Relaxed structures from a DFT study of Si(OEt)4 adsorbed on α-cristobalite SiO2(101) with 4.9 Si-CH3 per nm²

They can include metastable forms and reference structures, such as a clean host or a free molecule. Learned potentials proposed many of the starting structures, and made any amorphous part.

A slab (C16H52O60Si33), relaxed in r2SCAN+rVV10 with the first 40 atoms held:
161
Lattice="12.8567 0 0 -2.0524 12.6918 0 0 0 33" pbc="T T F"
H 7.08 2.814 5
H 3.353 5.987 5
H -0.375 9.16 5
H 8.755 12.333 5
H 1.73 0.184 5.474
H 10.859 3.357 5.474
H 7.132 6.53 5.474
H 3.405 9.703 5.474
O 5.86 1.102 6.332
O 2.133 4.275 6.332
O 11.262 7.448 6.332
O 7.535 10.621 6.332
Si 6.589 2.542 6.355
Si 2.862 5.715 6.355
Si -0.866 8.888 6.355
Si 8.264 12.061 6.355
Si 2.254 0.294 6.843
O 9.267 0.518 6.773
Si 11.383 3.467 6.843
O 5.539 3.691 6.773
Si 7.656 6.64 6.843
O 1.812 6.864 6.773
Si 3.929 9.813 6.843
O 10.941 10.037 6.773
O 0 2.816 6.898
O 9.129 5.989 6.898
O 5.402 9.162 6.898
O 1.675 12.335 6.898
Si 5.232 0.017 7.345
O 2.383 1.84 7.29
Si 1.505 3.19 7.345
O 11.512 5.013 7.29
Si 10.634 6.363 7.345
O 7.785 8.186 7.29
Si 6.907 9.536 7.345
O 4.058 11.358 7.29
O 7.806 2.577 7.414
O 4.078 5.75 7.414
O 0.351 8.923 7.414
O 9.48 12.096 7.414
Si 9.103 1.72 7.841
Si 5.375 4.893 7.843
Si 1.649 8.066 7.843
Si 10.778 11.238 7.843
O 10.409 2.672 7.866
O 6.682 5.845 7.865
O 2.953 9.018 7.864
O -0.775 12.193 7.865
O 5.274 0.65 8.834
O 1.553 3.79 8.843
O 10.675 6.969 8.847
O 6.945 10.171 8.833
O 8.885 1.127 9.322
O 5.161 4.312 9.332
O 1.44 7.471 9.325
O 10.579 10.634 9.326
Si 4.717 0.379 10.322
Si 0.992 3.556 10.335
Si 10.133 6.718 10.346
O 5.646 8.462 10.318
Si 6.395 9.893 10.322
O 1.898 11.649 10.314
O 0.218 2.142 10.405
O 9.367 5.298 10.387
O 3.695 1.555 10.749
O -0.025 4.755 10.693
O 9.106 7.898 10.747
O 10.981 0.598 10.842
Si 9.519 1.282 10.797
Si 5.792 4.471 10.809
Si 2.07 7.637 10.803
Si -1.651 10.803 10.804
O 5.358 11.05 10.76
O 7.253 3.784 10.857
O 3.533 6.955 10.865
O -0.189 10.124 10.888
O 9.671 2.834 11.233
O 2.232 9.194 11.211
O -1.5 12.361 11.212
O 5.945 6.022 11.25
Si 5.031 7.366 11.346
Si 1.32 10.533 11.344
O 5.92 0.393 11.406
Si 12.469 0.987 11.367
O 2.198 3.59 11.417
Si 8.748 4.167 11.37
O 11.334 6.753 11.434
O 7.604 9.927 11.398
O 8.538 0.534 11.835
Si 3.516 2.741 11.847
Si -0.195 5.9 11.836
O 1.09 6.891 11.846
Si 8.922 9.084 11.842
Si 5.191 12.248 11.848
O 4.81 3.722 11.852
O 10.218 10.065 11.85
C 12.393 1.482 13.143
C 8.677 4.726 13.128
C 5.007 8.027 13.072
C 1.351 11.158 13.08
H 5.802 8.754 13.242
H 2.16 11.872 13.241
H 11.562 2.17 13.31
H 7.842 5.418 13.257
H 4.053 8.522 13.269
H 0.411 11.665 13.31
H 0.449 1.967 13.49
H 11.642 4.44 13.518
C -0.349 5.102 13.486
H 9.585 5.236 13.452
C 8.693 8.425 13.546
H -0.48 8.97 13.452
H 2.591 1.262 13.581
C 3.313 2.078 13.555
H 0.538 4.485 13.649
H 7.853 7.73 13.591
C 5.009 11.628 13.572
H 4.22 10.882 13.664
H 12.223 0.596 13.759
H 8.509 3.873 13.79
H 5.123 7.226 13.802
H 1.475 10.334 13.785
H 4.265 1.696 13.929
H 9.585 7.892 13.877
H 5.944 11.176 13.909
H 2.922 6.286 14.11
H 2.971 2.856 14.24
H 4.774 12.454 14.247
H -0.421 5.806 14.315
H 8.499 9.233 14.254
C -0.512 8.664 14.5
H 4.62 4.587 14.605
H -1.165 7.789 14.568
O 0.819 8.282 14.855
H 10.833 10.099 15.003
C 2.947 5.848 15.115
H 2.161 5.085 15.156
C 4.294 5.234 15.422
C -1.05 9.776 15.377
H -0.377 10.634 15.372
H 5.042 6.017 15.56
H 3.301 9.653 15.664
O 2.675 6.864 16.081
H 4.255 4.649 16.343
Si 1.248 7.62 16.275
H 2.307 10.969 16.309
H -1.168 9.439 16.408
C 3.1 10.258 16.551
O 0.009 6.652 16.69
H 4.008 10.817 16.788
H 0.344 4.027 17.053
O 1.483 8.679 17.484
C 2.704 9.381 17.72
H 1.756 4.839 17.753
C 0.689 4.647 17.882
C -0.089 5.946 17.927
H 3.497 8.658 17.937
H 11.705 5.752 18.091
H 2.54 9.983 18.616
H 0.265 6.585 18.744
H 0.551 4.089 18.81

A slab (C16H52O60Si33), relaxed in r2SCAN+rVV10 with the first 40 atoms held:
161
Lattice="12.8567 0 0 -2.0524 12.6918 0 0 0 33" pbc="T T F"
H 7.08 2.814 5
H 3.353 5.987 5
H -0.375 9.16 5
H 8.755 12.333 5
H 1.73 0.184 5.474
H 10.859 3.357 5.474
H 7.132 6.53 5.474
H 3.405 9.703 5.474
O 5.86 1.102 6.332
O 2.133 4.275 6.332
O 11.262 7.448 6.332
O 7.535 10.621 6.332
Si 6.589 2.542 6.355
Si 2.862 5.715 6.355
Si -0.866 8.888 6.355
Si 8.264 12.061 6.355
Si 2.254 0.294 6.843
O 9.267 0.518 6.773
Si 11.383 3.467 6.843
O 5.539 3.691 6.773
Si 7.656 6.64 6.843
O 1.812 6.864 6.773
Si 3.929 9.813 6.843
O 10.941 10.037 6.773
O 0 2.816 6.898
O 9.129 5.989 6.898
O 5.402 9.162 6.898
O 1.675 12.335 6.898
Si 5.232 0.017 7.345
O 2.383 1.84 7.29
Si 1.505 3.19 7.345
O 11.512 5.013 7.29
Si 10.634 6.363 7.345
O 7.785 8.186 7.29
Si 6.907 9.536 7.345
O 4.058 11.358 7.29
O 7.806 2.577 7.414
O 4.078 5.75 7.414
O 0.351 8.923 7.414
O 9.48 12.096 7.414
Si 9.103 1.72 7.843
Si 5.376 4.892 7.841
Si 1.648 8.066 7.84
Si 10.778 11.24 7.84
O 10.409 2.672 7.865
O 6.68 5.846 7.865
O 2.954 9.018 7.865
O -0.773 12.191 7.865
O 5.272 0.629 8.844
O 1.546 3.807 8.842
O 10.668 6.989 8.839
O 6.961 10.142 8.842
O 8.887 1.133 9.329
O 5.171 4.284 9.32
O 1.433 7.465 9.319
O 10.563 10.643 9.32
Si 4.741 0.352 10.342
O 0.279 2.076 10.336
Si 1.014 3.513 10.338
O 9.397 5.254 10.32
Si 10.135 6.691 10.332
Si 6.416 9.871 10.334
O 5.652 8.451 10.368
O 1.943 11.613 10.366
O 5.385 11.048 10.727
O 10.999 0.593 10.823
Si 9.535 1.269 10.801
O 3.706 1.512 10.773
O 7.277 3.758 10.847
Si 5.813 4.437 10.792
O -0.031 4.662 10.781
O 3.545 6.925 10.819
Si 2.081 7.605 10.79
O 9.088 7.832 10.794
O -0.179 10.106 10.819
Si -1.646 10.78 10.79
O 5.967 5.991 11.216
O 2.232 9.154 11.236
Si 12.492 0.978 11.345
O 9.682 2.816 11.261
Si 8.772 4.161 11.344
Si 5.033 7.315 11.347
Si 1.31 10.489 11.349
O -1.506 12.324 11.256
O 5.954 0.385 11.415
O 2.223 3.548 11.416
O 11.351 6.717 11.403
O 7.623 9.899 11.413
O 8.564 0.506 11.843
O 4.839 3.69 11.838
O 1.112 6.843 11.83
O 10.247 10.003 11.823
Si 5.216 12.219 11.839
Si 3.544 2.711 11.859
Si -0.19 5.874 11.852
Si 8.935 9.049 11.863
C 12.4 1.607 13.071
H 11.717 2.459 13.097
C 8.732 4.822 13.069
C 4.954 7.853 13.11
C 1.222 11.06 13.102
H 7.833 5.425 13.209
H 0.4 11.77 13.216
H 9.592 5.459 13.282
H 4.087 8.498 13.264
H 5.841 8.403 13.427
H 2.137 11.55 13.437
H 0.503 1.938 13.468
H 4.258 10.722 13.524
C 5.019 11.502 13.523
C 3.39 2.08 13.582
C -0.367 5.272 13.584
C 8.768 8.475 13.604
H 12.001 0.839 13.736
H 2.598 1.338 13.688
H 11.637 4.606 13.711
H 7.962 7.755 13.739
H 8.715 4.018 13.806
H 4.84 6.982 13.76
H 1.028 10.211 13.763
H 4.33 1.613 13.885
H 0.533 4.728 13.88
H 9.699 8.002 13.927
H 5.959 11.053 13.854
H 10.729 10.89 14.08
H 9.176 0.486 14.332
H 3.185 2.898 14.276
H -0.49 6.116 14.268
H 8.585 9.332 14.259
H 4.73 12.258 14.254
H 7.411 2.184 14.364
H 9.921 2.009 14.817
C 9.195 1.244 15.12
C 10.749 11.283 15.098
H -1.43 12.144 15.118
C 7.829 1.858 15.319
O 9.415 11.728 15.383
H 7.151 1.127 15.762
H -0.646 9.879 15.806
H 7.878 2.717 15.991
H 12.106 3.716 16.146
H 10.533 9.368 16.062
C -1.647 10.224 16.076
O 9.611 0.641 16.346
Si 11.088 0.023 16.622
O 12.284 1.12 16.688
H 7.407 10.162 16.721
H 10.593 3.245 16.941
C 11.658 3.425 17.098
H -1.611 10.618 17.093
C 12.336 2.183 17.64
H 0.537 2.377 17.837
H 11.766 4.255 17.8
H 8.509 9.347 17.839
C 7.615 9.967 17.775
O 8.941 11.996 18.076
H 6.773 9.408 18.19
C 7.806 11.262 18.539
H 6.913 11.889 18.459
H 11.876 1.864 18.582
H 7.985 11.059 19.597

A slab (C16H52O60Si33), relaxed in r2SCAN+rVV10 with the first 40 atoms held:
161
Lattice="12.8567 0 0 -2.0524 12.6918 0 0 0 33" pbc="T T F"
H 7.08 2.814 5
H 3.353 5.987 5
H -0.375 9.16 5
H 8.755 12.333 5
H 1.73 0.184 5.474
H 10.859 3.357 5.474
H 7.132 6.53 5.474
H 3.405 9.703 5.474
O 5.86 1.102 6.332
O 2.133 4.275 6.332
O 11.262 7.448 6.332
O 7.535 10.621 6.332
Si 6.589 2.542 6.355
Si 2.862 5.715 6.355
Si -0.866 8.888 6.355
Si 8.264 12.061 6.355
Si 2.254 0.294 6.843
O 9.267 0.518 6.773
Si 11.383 3.467 6.843
O 5.539 3.691 6.773
Si 7.656 6.64 6.843
O 1.812 6.864 6.773
Si 3.929 9.813 6.843
O 10.941 10.037 6.773
O 0 2.816 6.898
O 9.129 5.989 6.898
O 5.402 9.162 6.898
O 1.675 12.335 6.898
Si 5.232 0.017 7.345
O 2.383 1.84 7.29
Si 1.505 3.19 7.345
O 11.512 5.013 7.29
Si 10.634 6.363 7.345
O 7.785 8.186 7.29
Si 6.907 9.536 7.345
O 4.058 11.358 7.29
O 7.806 2.577 7.414
O 4.078 5.75 7.414
O 0.351 8.923 7.414
O 9.48 12.096 7.414
Si 9.102 1.719 7.84
Si 5.375 4.893 7.841
Si 1.649 8.066 7.84
Si 10.778 11.239 7.842
O 10.408 2.671 7.866
O 6.68 5.846 7.865
O 2.954 9.018 7.865
O -0.774 12.192 7.865
O 5.275 0.634 8.842
O 1.554 3.809 8.839
O 10.676 6.976 8.843
O 6.951 10.149 8.843
O 8.88 1.116 9.317
O 5.164 4.291 9.32
O 1.436 7.466 9.319
O 10.571 10.647 9.326
Si 4.753 0.346 10.342
O 0.283 2.084 10.341
Si 1.02 3.52 10.333
Si 10.15 6.698 10.343
Si 6.427 9.87 10.344
O 9.395 5.272 10.364
O 5.683 8.439 10.369
O 1.965 11.601 10.354
O 11.009 0.583 10.787
Si 9.544 1.262 10.779
O 3.709 1.497 10.783
O 7.281 3.751 10.815
Si 5.818 4.432 10.789
O -0.026 4.67 10.763
O 3.56 6.929 10.807
Si 2.093 7.602 10.785
O 9.118 7.859 10.777
O -0.168 10.114 10.822
Si -1.634 10.789 10.796
O 5.388 11.027 10.776
O 9.699 2.812 11.216
O 5.972 5.98 11.232
O 2.239 9.147 11.242
Si 12.49 0.977 11.33
Si 8.77 4.141 11.343
Si 5.046 7.312 11.345
Si 1.325 10.489 11.348
O -1.491 12.336 11.253
O 5.968 0.384 11.412
O 2.232 3.551 11.408
O 11.367 6.723 11.411
O 7.642 9.906 11.413
O 8.587 0.507 11.836
O 4.85 3.676 11.835
O 1.133 6.83 11.825
O 10.256 10.03 11.841
Si 3.548 2.707 11.856
Si -0.176 5.87 11.851
Si 8.956 9.059 11.861
Si 5.232 12.23 11.857
C 12.354 1.593 13.062
H 11.626 2.406 13.093
C 8.689 4.703 13.099
C 4.952 7.876 13.1
C 1.249 11.084 13.089
H 7.84 5.377 13.231
H 4.159 8.62 13.207
H 0.491 11.866 13.167
H 9.588 5.235 13.414
H 2.194 11.501 13.438
H 0.438 1.971 13.463
H 5.883 8.324 13.452
C 3.371 2.094 13.583
C -0.326 5.243 13.571
C 8.791 8.429 13.583
C 5.071 11.601 13.58
H 11.991 0.797 13.718
H 2.558 1.376 13.686
H 11.674 4.585 13.715
H 8.063 7.621 13.663
H 4.273 10.867 13.685
H 8.546 3.849 13.765
H 0.576 4.683 13.83
H 4.711 7.032 13.752
H 0.959 10.269 13.756
H 4.293 1.6 13.898
H 9.759 8.048 13.919
H 6.006 11.124 13.882
H 1.728 7.62 14.152
H 3.184 2.924 14.269
H -0.414 6.084 14.263
H 8.499 9.224 14.272
H -1.377 10.389 14.303
H 4.875 12.421 14.275
H 0.983 0.084 15.023
H 10.023 11.036 15.054
C 1.572 7.92 15.19
C 11.064 10.763 15.244
O 0.183 8.262 15.295
H 2.174 8.815 15.385
H 10.462 6.533 15.489
C -1.017 11.962 15.748
H 0.034 11.714 15.905
H 1.36 5.919 15.968
H 3.017 6.546 15.982
C 1.968 6.808 16.138
O 11.033 9.707 16.206
H 9.317 5.607 16.464
C 10.309 6.064 16.462
H 11.056 5.279 16.585
Si -0.543 8.807 16.645
H -1.435 12.319 16.691
H 1.846 7.117 17.177
H 9.68 7.884 17.431
O 0.611 9.611 17.464
C 10.419 7.089 17.57
O -1.132 7.661 17.632
H 1.565 11.939 18.331
H 10.24 6.625 18.543
C 0.374 10.196 18.745
H -0.582 10.734 18.736
H 2.459 10.604 19.071
C 1.508 11.139 19.07
H 0.299 9.399 19.492
H 1.361 11.586 20.055

A slab (C16H52O60Si33), relaxed in r2SCAN+rVV10 with the first 40 atoms held:
161
Lattice="12.8567 0 0 -2.0524 12.6918 0 0 0 33" pbc="T T F"
H 7.08 2.814 5
H 3.353 5.987 5
H -0.375 9.16 5
H 8.755 12.333 5
H 1.73 0.184 5.474
H 10.859 3.357 5.474
H 7.132 6.53 5.474
H 3.405 9.703 5.474
O 5.86 1.102 6.332
O 2.133 4.275 6.332
O 11.262 7.448 6.332
O 7.535 10.621 6.332
Si 6.589 2.542 6.355
Si 2.862 5.715 6.355
Si -0.866 8.888 6.355
Si 8.264 12.061 6.355
Si 2.254 0.294 6.843
O 9.267 0.518 6.773
Si 11.383 3.467 6.843
O 5.539 3.691 6.773
Si 7.656 6.64 6.843
O 1.812 6.864 6.773
Si 3.929 9.813 6.843
O 10.941 10.037 6.773
O 0 2.816 6.898
O 9.129 5.989 6.898
O 5.402 9.162 6.898
O 1.675 12.335 6.898
Si 5.232 0.017 7.345
O 2.383 1.84 7.29
Si 1.505 3.19 7.345
O 11.512 5.013 7.29
Si 10.634 6.363 7.345
O 7.785 8.186 7.29
Si 6.907 9.536 7.345
O 4.058 11.358 7.29
O 7.806 2.577 7.414
O 4.078 5.75 7.414
O 0.351 8.923 7.414
O 9.48 12.096 7.414
Si 9.103 1.719 7.842
Si 5.376 4.893 7.843
Si 1.65 8.065 7.844
Si 10.777 11.239 7.841
O 10.408 2.672 7.866
O 6.681 5.845 7.865
O 2.953 9.02 7.865
O -0.774 12.191 7.865
O 5.279 0.617 8.844
O 1.545 3.801 8.845
O 10.671 6.991 8.834
O 6.949 10.171 8.833
O 8.887 1.125 9.323
O 5.159 4.308 9.328
O 1.459 7.462 9.329
O 10.559 10.644 9.322
Si 4.725 0.369 10.338
Si 1.002 3.532 10.341
O 9.371 5.284 10.334
Si 10.12 6.713 10.323
O 5.638 8.458 10.301
Si 6.394 9.887 10.32
O 0.248 2.106 10.364
O 1.905 11.642 10.394
O 3.707 1.561 10.714
O 10.986 0.601 10.842
Si 9.524 1.282 10.798
O 7.256 3.775 10.844
Si 5.795 4.463 10.804
O -0.035 4.698 10.758
Si 2.077 7.62 10.812
O 9.084 7.873 10.75
O -0.2 10.11 10.837
Si -1.662 10.793 10.796
O 5.364 11.05 10.76
O 3.545 6.953 10.906
O 9.673 2.836 11.229
O 5.958 6.015 11.238
O 2.216 9.174 11.24
O -1.508 12.343 11.238
Si 8.752 4.172 11.342
O 5.931 0.401 11.419
Si 12.479 0.986 11.357
O 2.204 3.564 11.429
O 11.334 6.75 11.393
Si 5.056 7.364 11.353
O 7.598 9.906 11.404
Si 1.286 10.502 11.368
O 8.547 0.531 11.841
Si 3.534 2.719 11.844
O 4.817 3.717 11.848
Si -0.216 5.894 11.842
O 1.089 6.861 11.843
Si 8.919 9.066 11.842
O 10.215 10.042 11.835
Si 5.199 12.246 11.851
C 12.409 1.568 13.107
C 8.711 4.781 13.087
C 5.11 8.046 13.07
C 1.203 11.034 13.132
H 11.611 2.305 13.215
H 5.875 8.819 13.157
H 7.755 5.264 13.299
H 9.501 5.505 13.29
H 4.151 8.505 13.319
H 0.38 11.737 13.273
H 0.482 2.031 13.437
C 3.393 1.98 13.52
C -0.481 5.255 13.55
H 2.118 11.518 13.474
H 2.556 1.285 13.585
H 11.497 4.612 13.589
H 7.949 7.675 13.634
C 8.739 8.422 13.558
H 4.262 10.824 13.638
C 5.018 11.605 13.569
H 4.307 1.417 13.725
H 12.187 0.733 13.775
H 8.824 3.949 13.785
H 3.926 5.72 13.846
H 5.32 7.281 13.819
H 1.016 10.167 13.771
H 0.371 4.67 13.9
H 9.675 7.963 13.883
H 5.966 11.186 13.913
H 2.409 4.851 13.966
H -0.633 6.08 14.249
H 1.99 7.27 14.216
H 3.287 2.736 14.3
H 8.51 9.236 14.25
H 4.74 12.408 14.254
C 3.11 5.47 14.528
H 6.084 3.513 14.558
H 6.837 1.929 14.76
C 2.427 6.715 15.048
C 6.579 2.856 15.278
H 7.502 3.335 15.606
O 3.619 4.649 15.584
H 3.135 7.362 15.569
H 8.429 5.991 15.737
H 1.629 6.448 15.744
O 5.757 6.112 15.845
H 6.773 7.871 15.783
H 4.738 2.137 16.148
C 5.688 2.574 16.469
C 6.678 7.017 16.459
Si 4.757 5.112 16.65
C 8.024 6.361 16.68
H 8.73 7.082 17.1
H 6.17 1.87 17.152
O 5.426 3.752 17.234
H 7.935 5.522 17.373
H 6.26 7.381 17.403
O 4.227 5.946 17.939
H 2.002 4.369 17.961
H 1.593 6.011 18.476
C 2.104 5.094 18.77
C 3.564 5.37 19.065
H 4.08 4.452 19.36
H 1.611 4.692 19.657
H 3.661 6.09 19.881

The free adsorbate (C8H20O4Si), relaxed in r2SCAN+rVV10:
33
C8H20O4Si
Si -0.241 -0.008 -0.01
C 2.847 -2.189 -1.179
C 1.414 -1.719 -1.258
O 1.177 -0.78 -0.209
H 3.042 -2.666 -0.218
H 3.531 -1.347 -1.29
H 3.054 -2.91 -1.972
H 0.725 -2.566 -1.15
H 1.212 -1.244 -2.223
C -2.251 2.436 -1.171
C -1.92 1.108 -1.818
O -0.621 0.648 -1.445
H -3.23 2.785 -1.506
H -2.274 2.344 -0.084
H -1.506 3.188 -1.436
H -2.664 0.352 -1.55
H -1.911 1.203 -2.907
C -0.852 -2.812 1.83
C -1.677 -1.55 1.684
O -1.497 -0.954 0.4
H -1.109 -3.529 1.05
H 0.214 -2.587 1.757
H -1.039 -3.276 2.801
H -2.742 -1.776 1.774
H -1.419 -0.825 2.463
C 1.323 2.932 0.473
C 1.183 1.779 1.445
O -0.013 1.035 1.214
H 0.46 3.596 0.54
H 2.223 3.507 0.699
H 1.396 2.568 -0.553
H 2.046 1.109 1.376
H 1.122 2.147 2.471
